Relaxed point defects in B2Be2O5 (P21)

Each is one defect in a periodic cell, named by the atoms that it adds and removes. Nearby atoms may have rearranged, and its site needn't be the most stable one. Unless it was free, the lattice is the bulk crystal's, which may come from another functional.

Be in place of one O atom (B24Be25O59, charge -5, atomic moments summing to 0.6 μB), loosely relaxed in r2SCAN:
108
Lattice="-6.8623 0 6.4974 -6.9076 0 -6.5381 4.59 -8.5316 0.0136" pbc="T T T"
O -3.327 -7.007 -5.483
O -6.092 -0.572 -5.418
Be -3.019 -8.508 -5.258
Be -2.749 -6.655 -4.085
B -5.481 -0.101 -4.075
Be -3.813 -2.198 -3.968
Be -8.451 -2.138 -3.968
Be -0.923 -7 -3.862
O -3.956 -4.669 -3.883
B -5.343 -4.311 -3.93
O -3.901 -0.632 -3.931
O -8.618 -0.548 -3.88
O -5.43 -7.123 -3.663
O -5.331 -2.847 -3.651
O -6.201 -0.802 -2.951
O -6.178 -4.968 -2.917
O -1.615 -4.85 -2.713
O -7.541 -2.687 -2.651
Be 1.454 -8.499 -2.611
Be -2.963 -8.44 -2.632
B -6.09 -6.442 -2.641
Be -7.623 -4.305 -2.565
Be -3.043 -4.274 -2.55
O -2.947 -2.604 -2.62
B -6.11 -2.182 -2.636
O -3.057 -6.849 -2.43
B -1.496 -6.334 -2.41
O -5.478 -6.655 -1.31
Be 0.693 -6.352 -1.321
O -10.009 -2.392 -1.33
O -5.446 -2.409 -1.308
O -0.849 -2.372 -1.259
Be -8.417 -2.06 -1.252
Be -3.836 -2.083 -1.281
Be -8.448 -6.372 -1.231
Be -3.887 -6.323 -1.203
O -8.201 -4.801 -1.209
O 0.963 -4.777 -1.19
O -8.194 -0.501 -1.192
O -3.663 -0.511 -1.197
O -0.861 -6.652 -1.093
O -3.681 -4.736 -1.113
O -7.518 -7.096 -0.166
O 1.637 -7.042 -0.177
O -12.081 -2.788 -0.204
O -7.497 -2.759 -0.165
O -2.918 -2.743 -0.138
B -12.201 -0.057 -0.064
B -3.014 -8.492 0.017
B 1.562 -8.514 -0.003
O -2.94 -7.005 -0.038
B -6.201 -6.397 -0.014
B 2.952 -6.414 -0.026
B -7.621 -4.261 0.026
B 1.584 -4.274 -0.006
B -3.001 -4.22 0.028
B -10.768 -2.122 -0.044
B -6.18 -2.102 -0.027
B -1.599 -2.101 -0.012
B -1.608 -6.366 0.088
O -10.89 -4.932 0.097
O -6.303 -4.902 0.149
O -10.844 -0.642 0.063
O -6.273 -0.607 0.121
O -1.719 -0.647 0.144
O -1.686 -4.873 0.173
O -5.478 -6.9 1.089
O -10.163 -2.666 1.11
O -5.518 -2.601 1.122
O -8.443 -4.507 1.176
Be -9.977 -4.248 1.236
Be -0.733 -4.207 1.244
O -0.987 -2.652 1.189
Be -5.385 -8.474 1.262
Be -0.76 -8.478 1.258
O -0.97 -6.898 1.258
O -3.689 -4.5 1.309
O 0.846 -4.534 1.282
Be -5.315 -4.184 1.262
O -8.342 -0.271 1.288
O -3.769 -0.273 1.263
B -8.171 -5.462 2.334
Be -6.186 -6.111 2.416
Be -6.188 -2.221 2.532
B -3.092 -8.529 2.611
B 1.498 -8.508 2.615
Be -1.539 -6.407 2.605
O -1.619 -4.761 2.644
O -5.821 -4.637 2.604
B -3.054 -4.274 2.622
O -6.236 -0.46 2.617
O -2.999 -7.044 2.861
O -2.993 -2.805 2.886
O -7.591 -2.577 2.864
O -3.89 -0.688 3.617
O -3.731 -4.924 3.716
O -8.471 -0.569 3.671
O -5.185 -6.87 3.852
O -0.663 -6.898 3.906
B -3.789 -6.402 3.908
Be -5.278 -4.258 3.932
O -5.181 -2.612 3.887
B -8.343 -2.09 3.86
B -3.794 -2.129 3.911
Be -5.341 -0.01 3.913
O -3.128 -6.687 5.204
Be -6.127 -2.106 5.235
O -5.892 -0.539 5.257

B in place of one O atom (B25Be24O59, charge +1), loosely relaxed in r2SCAN:
108
Lattice="-6.8623 0 6.4974 -6.9076 0 -6.5381 4.59 -8.5316 0.0136" pbc="T T T"
O -3.283 -6.929 -5.388
Be -3.06 -8.501 -5.333
O -6.066 -0.327 -5.273
Be -3.938 -6.416 -4.06
Be -3.847 -2.153 -3.993
B -5.398 -0.037 -3.991
O -3.989 -4.774 -3.894
B -5.391 -4.275 -3.92
O -8.591 -0.525 -3.916
O -3.973 -0.513 -3.912
O -0.755 -7.098 -3.79
O -5.381 -7.09 -3.686
O -5.313 -2.81 -3.651
O -6.188 -4.95 -2.89
O -1.618 -4.987 -2.942
O -6.184 -0.665 -2.911
O -3.061 -6.928 -2.811
B -1.609 -6.473 -2.802
O -2.935 -2.654 -2.658
O -7.523 -2.636 -2.665
B -6.113 -6.42 -2.614
Be -3.051 -4.291 -2.577
B -6.101 -2.145 -2.624
Be -7.689 -0.038 -2.639
Be -3.074 -0.024 -2.579
Be -7.642 -4.276 -2.54
Be -3.828 -6.357 -1.364
O -5.409 -6.679 -1.321
O -10.026 -2.406 -1.331
O -5.429 -2.421 -1.318
O -0.854 -2.402 -1.306
Be -8.432 -2.115 -1.258
Be -3.839 -2.111 -1.25
B -1.29 -6.858 -1.218
Be -8.441 -6.361 -1.202
Be 0.747 -6.35 -1.156
O -8.225 -4.787 -1.175
O -3.555 -4.824 -1.169
O 0.917 -4.8 -1.151
O -8.178 -0.529 -1.202
O -3.655 -0.52 -1.191
O -2.557 -7.063 -0.422
O -12.086 -2.781 -0.179
O -7.476 -2.776 -0.157
O -7.477 -7.051 -0.134
O 1.671 -7.053 -0.113
O -2.897 -2.798 -0.147
B -6.159 -6.393 -0.031
B 2.992 -6.393 -0.012
B -7.577 -4.262 -0.009
B -2.973 -4.27 0.02
B 1.584 -4.251 0.02
B -6.141 -2.169 -0.027
B -10.765 -2.128 -0.048
B -1.591 -2.12 -0.022
B -7.505 -0.09 -0.041
B -12.171 -0.002 -0.031
B -3.009 -0.005 -0.005
O -10.878 -4.912 0.1
O -6.255 -4.916 0.109
O -6.201 -0.67 0.126
O -10.848 -0.646 0.091
O -1.694 -0.645 0.109
O -1.588 -4.893 0.221
B -1.298 -6.284 0.296
O -5.498 -6.911 1.137
O -10.127 -2.654 1.129
Be -5.305 -8.48 1.171
Be -5.314 -4.257 1.214
Be -9.917 -4.225 1.178
O -5.524 -2.686 1.158
O -0.953 -2.621 1.173
O -8.255 -0.175 1.206
O -3.706 -4.573 1.283
O -8.322 -4.54 1.253
O 0.852 -4.527 1.312
Be -0.698 -4.147 1.304
O -3.747 -0.302 1.273
Be -5.319 -0.013 1.304
O -0.935 -6.945 1.42
Be -6.132 -6.429 2.51
Be -6.119 -2.184 2.54
Be -1.554 -2.147 2.545
O -6.251 -4.793 2.618
B -7.668 -4.297 2.556
B -3.077 -4.288 2.616
O -6.248 -0.533 2.644
B -7.647 -0.006 2.585
B -3.099 -0.027 2.583
Be -1.555 -6.397 2.721
O -1.657 -4.766 2.693
O -3.008 -7.086 2.91
O -7.584 -2.837 2.857
O -3.008 -2.826 2.873
O -3.894 -4.957 3.627
O -8.478 -0.698 3.556
O -3.881 -0.692 3.619
O -5.246 -6.915 3.872
B -3.815 -6.417 3.924
O -5.214 -2.659 3.865
B -8.377 -2.161 3.878
B -3.795 -2.159 3.905
O -0.626 -6.911 3.952
Be -5.356 -4.298 3.955
Be -5.328 -0.025 3.98
O -3.141 -6.671 5.219
Be -6.125 -2.095 5.273
O -5.906 -0.528 5.335

B in place of one O atom (B25Be24O59, charge +3), loosely relaxed in r2SCAN:
108
Lattice="-6.8623 0 6.4974 -6.9076 0 -6.5381 4.59 -8.5316 0.0136" pbc="T T T"
Be -3.04 -8.503 -5.354
O -3.248 -6.923 -5.416
O -6.032 -0.257 -5.284
Be -3.946 -6.365 -4.152
B -5.388 -4.263 -3.978
Be -3.851 -2.166 -4.022
B -5.41 -0.028 -3.966
O -3.967 -4.777 -3.941
O -8.549 -0.487 -3.927
O -3.97 -0.498 -3.923
O -5.293 -7.077 -3.706
O -5.311 -2.812 -3.687
O -0.768 -7.085 -3.644
O -6.159 -4.951 -2.93
O -1.616 -4.973 -2.922
O -6.197 -0.675 -2.933
B -6.059 -6.395 -2.7
Be -3.058 -4.288 -2.656
O -2.938 -2.657 -2.684
O -7.525 -2.649 -2.701
B -6.106 -2.149 -2.655
B -1.512 -6.394 -2.601
Be -7.617 -4.28 -2.582
Be -7.664 -0.028 -2.592
Be -3.063 -0.028 -2.575
O -5.254 -6.65 -1.357
B -3.757 -6.349 -1.383
O -10.029 -2.424 -1.378
O -5.439 -2.418 -1.35
O -0.886 -6.693 -1.306
Be -8.396 -6.365 -1.267
O -3.594 -4.892 -1.253
O -0.862 -2.411 -1.327
Be -8.442 -2.139 -1.308
Be -3.858 -2.099 -1.276
Be 0.757 -6.361 -1.236
O -8.194 -4.802 -1.215
O 0.94 -4.796 -1.191
O -8.233 -0.535 -1.223
O -3.633 -0.534 -1.207
O 1.7 -7.051 -0.172
O -7.372 -7.037 -0.193
O -12.081 -2.783 -0.211
O -7.485 -2.786 -0.193
O -2.932 -2.843 -0.179
O -3.047 -6.934 -0.147
B -6.109 -6.359 -0.078
B 3.012 -6.394 -0.057
B -1.527 -6.337 -0.056
B -2.95 -4.273 -0.07
B -6.165 -2.151 -0.078
B -10.762 -2.146 -0.089
B -12.138 -0.001 -0.058
O -10.849 -4.92 0.043
B -7.577 -4.261 -0.043
B 1.6 -4.259 -0.026
B -1.588 -2.131 -0.049
B -7.61 -0.129 -0.047
B -2.99 -0.002 -0.035
O -6.224 -4.916 0.077
O -1.649 -4.893 0.094
O -10.835 -0.655 0.063
O -1.689 -0.663 0.104
O -6.283 -0.645 0.076
O -5.391 -6.884 1.15
O -1.003 -6.923 1.117
Be -9.895 -4.222 1.119
O -10.121 -2.657 1.094
O -5.525 -2.655 1.118
O -0.959 -2.649 1.13
Be -0.733 -8.506 1.18
O -3.739 -4.732 1.243
O -8.306 -4.553 1.23
Be -5.363 -4.2 1.199
Be -0.699 -4.188 1.191
O -8.329 -0.298 1.226
O -3.741 -0.265 1.246
Be -9.948 -0.069 1.2
Be -3.832 -6.424 1.267
O 0.862 -4.543 1.265
Be -1.441 -6.401 2.536
B -7.671 -4.287 2.536
Be -6.114 -2.16 2.508
Be -1.515 -2.142 2.509
B -7.657 -0.084 2.541
B -3.071 -0.03 2.545
Be -6.176 -6.407 2.563
O -6.247 -4.784 2.594
O -1.64 -4.787 2.628
O -6.254 -0.494 2.593
O -3.088 -7.011 2.69
B -3.025 -4.27 2.651
O -7.585 -2.83 2.834
O -3.004 -2.836 2.814
O -3.873 -4.938 3.61
O -8.456 -0.682 3.565
O -3.857 -0.687 3.579
O -5.217 -6.902 3.831
O -0.569 -6.913 3.845
O -5.211 -2.636 3.824
B -3.808 -6.388 3.906
Be -5.356 -4.26 3.944
B -8.377 -2.17 3.868
B -3.792 -2.151 3.868
Be -5.302 -0.031 3.935
O -3.095 -6.692 5.135
Be -6.128 -2.08 5.26
O -5.889 -0.503 5.312

B in place of one O atom (B25Be24O59, charge +5), loosely relaxed in r2SCAN:
108
Lattice="-6.8623 0 6.4974 -6.9076 0 -6.5381 4.59 -8.5316 0.0136" pbc="T T T"
O -3.302 -6.913 -5.357
Be -3.094 -8.486 -5.314
O -6.097 -0.286 -5.128
Be -4.019 -6.362 -4.101
Be -3.872 -2.115 -3.997
B -0.782 -8.482 -3.93
O -4.021 -4.752 -3.861
B -5.438 -4.266 -3.931
O -8.576 -0.481 -3.87
O -3.992 -0.452 -3.879
O -0.764 -7.014 -3.666
O -5.377 -7.06 -3.649
O -5.352 -2.765 -3.629
B -1.736 -6.307 -2.996
O -6.226 -4.922 -2.884
O -1.641 -4.939 -2.914
Be -3.146 -8.518 -2.556
Be 1.545 -8.511 -2.614
O -2.989 -6.874 -2.631
B -6.19 -6.393 -2.626
Be -7.695 -4.293 -2.553
Be -3.093 -4.225 -2.574
O -7.526 -2.589 -2.634
O -2.972 -2.599 -2.63
B -6.121 -2.274 -2.56
O -6.04 -0.502 -2.564
Be -4.059 -6.187 -1.516
O -5.497 -6.663 -1.322
Be 0.855 -6.327 -1.271
O -5.435 -2.53 -1.281
O -10.05 -2.391 -1.314
O -0.887 -2.385 -1.299
Be -8.49 -2.161 -1.275
Be -3.836 -2.194 -1.254
B -0.78 -8.469 -1.214
Be -8.479 -6.373 -1.211
O -8.263 -4.789 -1.172
O -3.602 -4.803 -1.164
O 0.916 -4.791 -1.153
O -8.231 -0.483 -1.152
O -3.954 -0.439 -1.171
O -0.778 -6.959 -1.095
O -12.108 -2.771 -0.16
O -7.524 -7.042 -0.106
O 1.649 -7.027 -0.109
O -7.504 -2.785 -0.141
O -2.927 -2.793 -0.143
B -6.136 -2.542 -0.053
O -6.155 -0.414 -0.05
B -7.607 -8.517 0.011
B -6.21 -6.393 -0.012
B 2.997 -6.362 -0.004
B -7.647 -4.331 0.016
B -2.993 -4.269 0.02
B 1.572 -4.236 0.024
B -10.799 -2.115 -0.032
B -1.623 -2.11 -0.026
B -7.595 -0.343 0.03
B 1.545 -8.452 0.124
B -1.193 -6.23 0.098
O -10.889 -4.897 0.117
O -6.295 -4.912 0.134
O -1.577 -4.909 0.084
O -10.892 -0.631 0.122
O -1.797 -0.62 0.084
O -5.518 -6.9 1.147
O -10.143 -2.623 1.149
Be -5.339 -8.46 1.162
O -1.073 -6.901 1.248
Be -9.942 -4.188 1.177
O -5.53 -2.691 1.15
O -0.982 -2.592 1.161
O -8.243 -0.211 1.219
O -3.697 -4.58 1.273
O -8.353 -4.537 1.283
O 0.825 -4.517 1.316
Be -5.307 -4.317 1.264
Be -0.725 -4.131 1.274
O -3.79 -0.239 1.324
Be -0.761 -8.471 1.381
Be -6.092 -6.368 2.521
Be -1.584 -2.121 2.529
Be -1.598 -6.353 2.64
O -6.26 -4.754 2.633
O -1.662 -4.733 2.648
B -3.082 -4.257 2.61
B -7.662 -4.235 2.556
Be -6.123 -2.169 2.563
O -6.253 -0.508 2.616
B -3.046 -8.507 2.651
B 1.48 -8.53 2.665
O -3.023 -7.07 2.895
O -7.604 -2.799 2.855
O -3.019 -2.796 2.878
O -3.889 -4.934 3.622
O -8.485 -0.666 3.592
O -3.888 -0.663 3.662
O -5.235 -6.896 3.866
O -0.67 -6.894 3.899
B -3.796 -6.381 3.925
O -5.229 -2.623 3.872
B -8.381 -2.135 3.898
B -3.812 -2.14 3.92
Be -5.342 -4.25 3.978
Be -5.342 -0.01 4.026
O -3.16 -6.663 5.224
Be -6.15 -2.083 5.304
O -5.957 -0.508 5.386

B in place of one O atom (B25Be24O59, charge -1), loosely relaxed in r2SCAN:
108
Lattice="-6.8623 0 6.4974 -6.9076 0 -6.5381 4.59 -8.5316 0.0136" pbc="T T T"
Be -3.058 -8.512 -5.316
O -3.274 -6.932 -5.348
O -6.1 -0.431 -5.345
Be -3.862 -6.422 -3.952
Be -3.846 -2.171 -3.985
Be -8.435 -2.145 -3.987
B -5.45 -0.081 -4.025
O -3.985 -4.779 -3.888
B -5.402 -4.292 -3.942
O -3.951 -0.588 -3.913
O -8.565 -0.503 -3.908
B -0.749 -7.04 -3.756
O -5.343 -7.081 -3.677
O -5.317 -2.849 -3.648
O -6.204 -4.959 -2.919
O -6.218 -0.769 -2.938
O -1.632 -4.824 -2.822
O -7.545 -2.681 -2.659
Be -3.017 -8.507 -2.558
O -3.063 -6.843 -2.58
B -6.118 -6.419 -2.632
B -1.581 -6.32 -2.609
Be -7.662 -4.301 -2.562
O -2.948 -2.622 -2.643
B -6.121 -2.179 -2.627
Be -3.096 -0.014 -2.606
Be -3.087 -4.249 -2.533
O -5.468 -6.661 -1.336
O -0.873 -6.64 -1.29
Be 0.72 -6.353 -1.271
O -10.026 -2.401 -1.329
O -5.45 -2.415 -1.31
O -0.856 -2.393 -1.296
Be -8.434 -2.087 -1.254
Be -8.43 -6.377 -1.226
Be -3.878 -6.344 -1.225
O -8.219 -4.805 -1.171
O -3.67 -4.761 -1.151
O 0.966 -4.781 -1.178
Be -3.862 -2.075 -1.249
O -8.211 -0.518 -1.197
O -3.647 -0.506 -1.195
O -12.083 -2.781 -0.186
O -7.503 -2.774 -0.152
O -7.491 -7.065 -0.126
O -2.915 -7.033 -0.129
O 1.678 -7.035 -0.146
O -2.92 -2.757 -0.149
B -3.001 -8.509 -0.001
B 1.582 -8.512 -0.006
B -6.158 -6.394 -0.032
B -1.6 -6.381 -0.018
B 2.996 -6.395 0.004
B -7.584 -4.26 0.005
B 1.594 -4.26 0.004
B -3.014 -4.239 0.01
B -10.766 -2.128 -0.042
B -6.183 -2.112 -0.035
B -1.603 -2.116 -0.017
B -12.184 -0.028 -0.044
O -10.859 -4.918 0.109
O -6.272 -4.903 0.13
O -1.699 -4.895 0.139
O -10.851 -0.649 0.093
O -6.269 -0.63 0.107
O -1.697 -0.637 0.118
O -5.4 -6.889 1.062
O -10.138 -2.677 1.128
O -5.541 -2.625 1.14
Be -5.341 -8.479 1.222
Be -0.742 -8.482 1.211
O -0.959 -6.911 1.166
Be -9.92 -4.24 1.21
Be -5.337 -4.194 1.222
Be -0.748 -4.221 1.218
O -0.976 -2.655 1.165
O -8.323 -4.538 1.298
O -3.742 -4.512 1.298
O 0.844 -4.54 1.282
O -8.321 -0.283 1.272
O -3.743 -0.27 1.268
Be -6.034 -6.342 2.445
Be -1.536 -6.416 2.542
Be -6.12 -2.141 2.525
O -1.66 -4.779 2.641
O -6.198 -4.668 2.622
B -7.662 -4.254 2.616
B -3.075 -4.277 2.599
O -6.24 -0.502 2.615
B -7.668 -0.015 2.575
B -3.075 -0.012 2.577
O -2.985 -7.08 2.878
O -7.588 -2.773 2.856
O -2.992 -2.81 2.878
O -3.852 -4.945 3.636
O -8.457 -0.667 3.614
O -3.864 -0.678 3.608
O -5.182 -6.903 3.846
O -0.63 -6.911 3.874
B -3.777 -6.421 3.913
Be -5.319 -4.267 3.947
O -5.197 -2.626 3.858
B -8.384 -2.127 3.89
B -3.781 -2.138 3.904
Be -5.326 -0.016 3.93
O -3.113 -6.679 5.225
Be -6.121 -2.092 5.263
O -5.887 -0.526 5.29

B in place of one O atom (B25Be24O59, charge -3), loosely relaxed in r2SCAN:
108
Lattice="-6.8623 0 6.4974 -6.9076 0 -6.5381 4.59 -8.5316 0.0136" pbc="T T T"
O -3.271 -6.975 -5.44
O -6.097 -0.439 -5.363
Be -7.655 0.001 -5.352
Be -2.839 -6.434 -4.054
B -0.865 -8.485 -4.03
Be -8.448 -2.128 -3.989
Be -3.836 -2.139 -3.981
O -3.88 -4.731 -3.906
B -5.323 -4.319 -3.939
O -8.574 -0.503 -3.901
O -3.966 -0.529 -3.928
B -0.954 -6.875 -3.843
O -5.421 -7.118 -3.67
O -5.298 -2.835 -3.653
O -6.213 -0.713 -2.96
O -6.157 -4.961 -2.924
O -1.59 -4.88 -2.751
B -6.091 -6.44 -2.651
O -7.53 -2.655 -2.677
B -6.104 -2.136 -2.652
Be 1.476 -8.513 -2.58
Be -7.617 -4.288 -2.58
Be -3.014 -4.23 -2.553
O -2.955 -2.58 -2.641
Be -3.052 -8.514 -2.545
O -3.031 -6.906 -2.481
B -1.491 -6.399 -2.427
O -5.462 -6.666 -1.319
Be -8.443 -6.362 -1.253
Be 0.713 -6.353 -1.25
O -10.03 -2.404 -1.34
O -5.454 -2.382 -1.321
O -0.859 -2.379 -1.273
Be -8.437 -2.09 -1.253
Be -3.85 -2.073 -1.272
Be -3.877 -6.337 -1.232
O -8.211 -4.788 -1.217
O -3.655 -4.752 -1.158
O 0.951 -4.782 -1.177
O -8.223 -0.525 -1.171
O -3.669 -0.497 -1.192
O -0.856 -6.674 -1.133
O -7.51 -7.069 -0.169
O -12.09 -2.776 -0.201
O -7.508 -2.778 -0.167
O -2.94 -7.02 -0.07
O 1.664 -7.032 -0.148
O -2.928 -2.752 -0.144
B -10.778 -2.114 -0.059
B -12.205 -0.025 -0.061
B -3.018 -8.505 0.029
B 1.556 -8.511 0.004
B -6.185 -6.405 -0.039
B 2.977 -6.391 -0.005
B -7.605 -4.269 -0.004
B 1.592 -4.258 -0.003
B -3.024 -4.23 0.014
B -6.192 -2.111 -0.029
B -1.605 -2.115 -0.027
B -1.617 -6.373 0.071
O -10.868 -4.908 0.099
O -6.29 -4.912 0.118
O -10.861 -0.639 0.066
O -6.285 -0.621 0.131
O -1.722 -0.642 0.12
O -1.704 -4.884 0.173
O -5.479 -6.92 1.088
O -10.148 -2.637 1.11
O -5.553 -2.628 1.134
Be -5.361 -8.491 1.222
O -0.976 -6.9 1.236
O -8.38 -4.563 1.217
Be -9.931 -4.193 1.21
Be -0.735 -4.21 1.237
O -0.982 -2.648 1.171
Be -0.76 -8.477 1.253
O -3.751 -4.508 1.298
O 0.865 -4.533 1.288
Be -5.383 -4.212 1.256
O -8.344 -0.272 1.293
O -3.764 -0.274 1.263
B -7.784 -5.267 2.434
Be -6.092 -6.381 2.485
Be -6.208 -2.151 2.52
B -3.097 -8.514 2.614
B 1.498 -8.502 2.608
Be -1.544 -6.401 2.592
O -6.142 -4.754 2.583
B -3.086 -4.267 2.602
O -6.245 -0.449 2.622
O -1.654 -4.76 2.651
O -3.011 -7.034 2.861
O -2.997 -2.803 2.871
O -7.601 -2.576 2.856
O -3.857 -4.92 3.644
O -3.886 -0.693 3.611
O -8.481 -0.566 3.667
O -5.209 -2.637 3.85
O -5.206 -6.883 3.857
O -0.659 -6.89 3.897
B -3.801 -6.391 3.903
Be -5.395 -4.274 3.903
B -8.347 -2.077 3.855
B -3.806 -2.142 3.891
Be -5.337 -0.004 3.923
O -3.135 -6.653 5.2
Be -6.137 -2.102 5.232
O -5.903 -0.531 5.275

B in place of one O atom (B25Be24O59, charge +2, atomic moments summing to 0.6 μB), loosely relaxed in r2SCAN:
108
Lattice="-6.8623 0 6.4974 -6.9076 0 -6.5381 4.59 -8.5316 0.0136" pbc="T T T"
O -3.257 -6.925 -5.387
Be -3.041 -8.492 -5.331
O -6.027 -0.288 -5.294
B -5.372 -4.296 -3.977
Be -3.831 -2.195 -4.02
Be -8.407 -2.125 -4.024
B -5.359 -0.049 -3.994
Be -3.763 -6.444 -3.915
O -3.957 -4.788 -3.927
O -8.535 -0.488 -3.928
O -3.927 -0.541 -3.943
O -5.281 -7.091 -3.66
O -0.649 -7.128 -3.699
O -5.293 -2.838 -3.684
O -1.631 -5.032 -2.959
O -6.14 -0.703 -2.961
O -6.166 -4.962 -2.937
B -1.59 -6.549 -2.735
B -6.083 -6.407 -2.693
O -7.512 -2.65 -2.71
O -2.926 -2.671 -2.673
B -6.089 -2.153 -2.669
Be -2.954 -8.409 -2.616
Be -7.612 -4.278 -2.585
Be -3.049 -4.326 -2.635
Be -3.051 -0.035 -2.584
B -3.927 -6.27 -1.37
O -10.014 -2.406 -1.38
O -0.908 -6.712 -1.343
O -5.377 -6.616 -1.297
Be -8.419 -6.359 -1.255
O -5.434 -2.415 -1.346
O -0.86 -2.404 -1.319
Be -8.42 -2.089 -1.337
Be -3.852 -2.099 -1.274
O -8.192 -0.489 -1.276
Be 0.719 -6.37 -1.244
O -8.199 -4.795 -1.22
O -3.665 -4.825 -1.211
O 0.936 -4.8 -1.188
O -3.621 -0.535 -1.212
O -7.425 -7.037 -0.164
O 1.689 -7.05 -0.171
O -3.077 -6.909 -0.166
O -12.074 -2.786 -0.218
O -7.495 -2.763 -0.2
O -2.932 -2.816 -0.156
B -1.553 -6.337 -0.112
B -2.97 -4.25 -0.061
B -10.753 -2.149 -0.09
B -6.171 -2.134 -0.083
B -7.601 -0.081 -0.087
B -12.151 -0.008 -0.059
B 1.6 -8.526 -0.016
B 2.995 -6.396 -0.005
B -6.169 -6.346 -0.047
B 1.6 -4.267 -0.023
B -7.597 -4.24 -0.041
B -1.587 -2.119 -0.038
O -10.855 -4.924 0.051
O -6.255 -4.898 0.107
O -1.669 -4.883 0.074
O -10.833 -0.65 0.053
O -1.684 -0.652 0.106
O -6.275 -0.627 0.063
O -1.026 -6.913 1.088
O -10.117 -2.671 1.088
O -5.534 -2.647 1.116
O -0.954 -2.65 1.133
Be -0.729 -8.488 1.164
O -5.391 -6.876 1.151
O -8.318 -4.545 1.226
Be -9.916 -4.251 1.151
Be -5.375 -4.193 1.213
Be -0.704 -4.194 1.178
O -8.325 -0.284 1.199
Be -9.939 -0.068 1.188
Be -3.83 -6.417 1.253
O -3.744 -4.717 1.259
O 0.861 -4.549 1.261
O -3.739 -0.255 1.252
Be -1.451 -6.399 2.516
B -7.685 -4.319 2.546
Be -6.12 -2.164 2.507
B -7.657 -0.086 2.522
Be -6.134 -6.412 2.571
O -6.241 -4.789 2.602
O -1.643 -4.785 2.623
O -6.255 -0.496 2.582
B -3.051 -0.017 2.56
O -3.084 -7.014 2.688
B -3.026 -4.269 2.658
O -7.582 -2.849 2.847
O -2.996 -2.835 2.819
O -3.866 -4.936 3.627
O -8.446 -0.689 3.553
O -3.859 -0.692 3.576
O -5.193 -6.909 3.84
O -0.595 -6.919 3.836
O -5.207 -2.64 3.822
B -3.799 -6.392 3.922
Be -5.359 -4.266 3.948
B -8.373 -2.181 3.87
B -3.786 -2.146 3.866
Be -5.305 -0.033 3.925
O -3.097 -6.698 5.149
Be -6.124 -2.085 5.258
O -5.89 -0.51 5.3

B in place of one O atom (B25Be24O59, charge +4, atomic moments summing to 0.5 μB), loosely relaxed in r2SCAN:
108
Lattice="-6.8623 0 6.4974 -6.9076 0 -6.5381 4.59 -8.5316 0.0136" pbc="T T T"
Be -3.034 -8.506 -5.36
O -3.242 -6.927 -5.427
O -6.029 -0.254 -5.268
Be -4.057 -6.321 -4.287
B -5.393 -4.256 -3.976
Be -3.843 -2.169 -4.02
B -5.397 -0.041 -3.967
O -3.968 -4.78 -3.942
O -8.553 -0.509 -3.936
O -3.969 -0.501 -3.919
O -5.277 -7.083 -3.684
O -0.738 -7.061 -3.652
O -5.309 -2.813 -3.688
O -6.159 -4.951 -2.929
O -1.593 -4.969 -2.911
O -6.185 -0.677 -2.924
B -6.075 -6.389 -2.703
Be -3.07 -4.29 -2.656
O -2.935 -2.665 -2.685
O -7.523 -2.646 -2.702
B -1.27 -6.299 -2.606
Be -7.621 -4.283 -2.582
B -6.092 -2.168 -2.647
Be -7.685 -0.254 -2.62
Be -3.056 -0.032 -2.572
O -10.038 -2.432 -1.375
O -0.885 -6.699 -1.314
O -5.297 -6.639 -1.321
Be -8.398 -6.365 -1.268
B -3.89 -6.278 -1.255
O -5.435 -2.426 -1.348
O -0.863 -2.411 -1.331
Be -8.46 -2.177 -1.29
Be -3.855 -2.095 -1.272
Be 0.804 -6.366 -1.225
O -3.632 -4.868 -1.243
O -8.197 -4.802 -1.214
O 0.943 -4.803 -1.19
O -8.253 -0.552 -1.223
O -3.635 -0.531 -1.205
O 1.716 -7.054 -0.166
O -7.396 -7.036 -0.177
O -3.075 -6.901 -0.162
O -12.086 -2.783 -0.208
O -7.482 -2.79 -0.188
O -2.931 -2.832 -0.172
B 3.032 -6.397 -0.08
B -1.545 -6.316 -0.058
B -2.956 -4.252 -0.055
B -6.16 -2.157 -0.077
B -10.768 -2.146 -0.088
B -1.583 -2.128 -0.053
B -12.144 -0.004 -0.056
B -6.15 -6.355 -0.04
O -10.844 -4.922 0.042
B -7.579 -4.261 -0.043
B 1.603 -4.256 -0.026
B -7.621 -0.172 -0.047
B -2.987 -0.007 -0.032
O -6.234 -4.915 0.094
O -1.654 -4.881 0.076
O -10.841 -0.654 0.064
O -1.686 -0.662 0.103
O -6.288 -0.646 0.062
O -1.02 -6.919 1.099
Be -9.888 -4.211 1.108
O -10.119 -2.653 1.094
O -0.951 -2.654 1.121
O -5.517 -2.649 1.117
Be -0.739 -8.505 1.173
O -5.39 -6.884 1.157
O -3.735 -4.724 1.24
O -8.308 -4.552 1.234
Be -5.353 -4.19 1.201
Be -0.693 -4.19 1.183
O -8.33 -0.297 1.219
Be -9.95 -0.078 1.2
Be -3.827 -6.418 1.283
O 0.868 -4.552 1.267
O -3.742 -0.258 1.251
Be -6.127 -6.397 2.547
Be -1.445 -6.4 2.529
B -7.657 -4.257 2.512
Be -6.105 -2.152 2.506
Be -1.527 -2.169 2.488
B -7.656 -0.088 2.54
B -3.077 -0.042 2.548
O -6.243 -4.776 2.595
O -1.639 -4.785 2.624
O -6.252 -0.488 2.586
O -3.087 -7.014 2.684
B -3.022 -4.27 2.661
O -7.581 -2.821 2.826
O -3.004 -2.84 2.815
O -3.871 -4.939 3.612
O -8.455 -0.682 3.563
O -3.857 -0.691 3.583
O -5.211 -6.899 3.836
O -0.568 -6.912 3.841
O -5.212 -2.633 3.825
B -3.8 -6.387 3.9
Be -5.35 -4.252 3.947
B -8.375 -2.167 3.867
B -3.795 -2.155 3.871
Be -5.305 -0.034 3.938
O -3.09 -6.695 5.126
Be -6.132 -2.079 5.26
O -5.897 -0.502 5.315
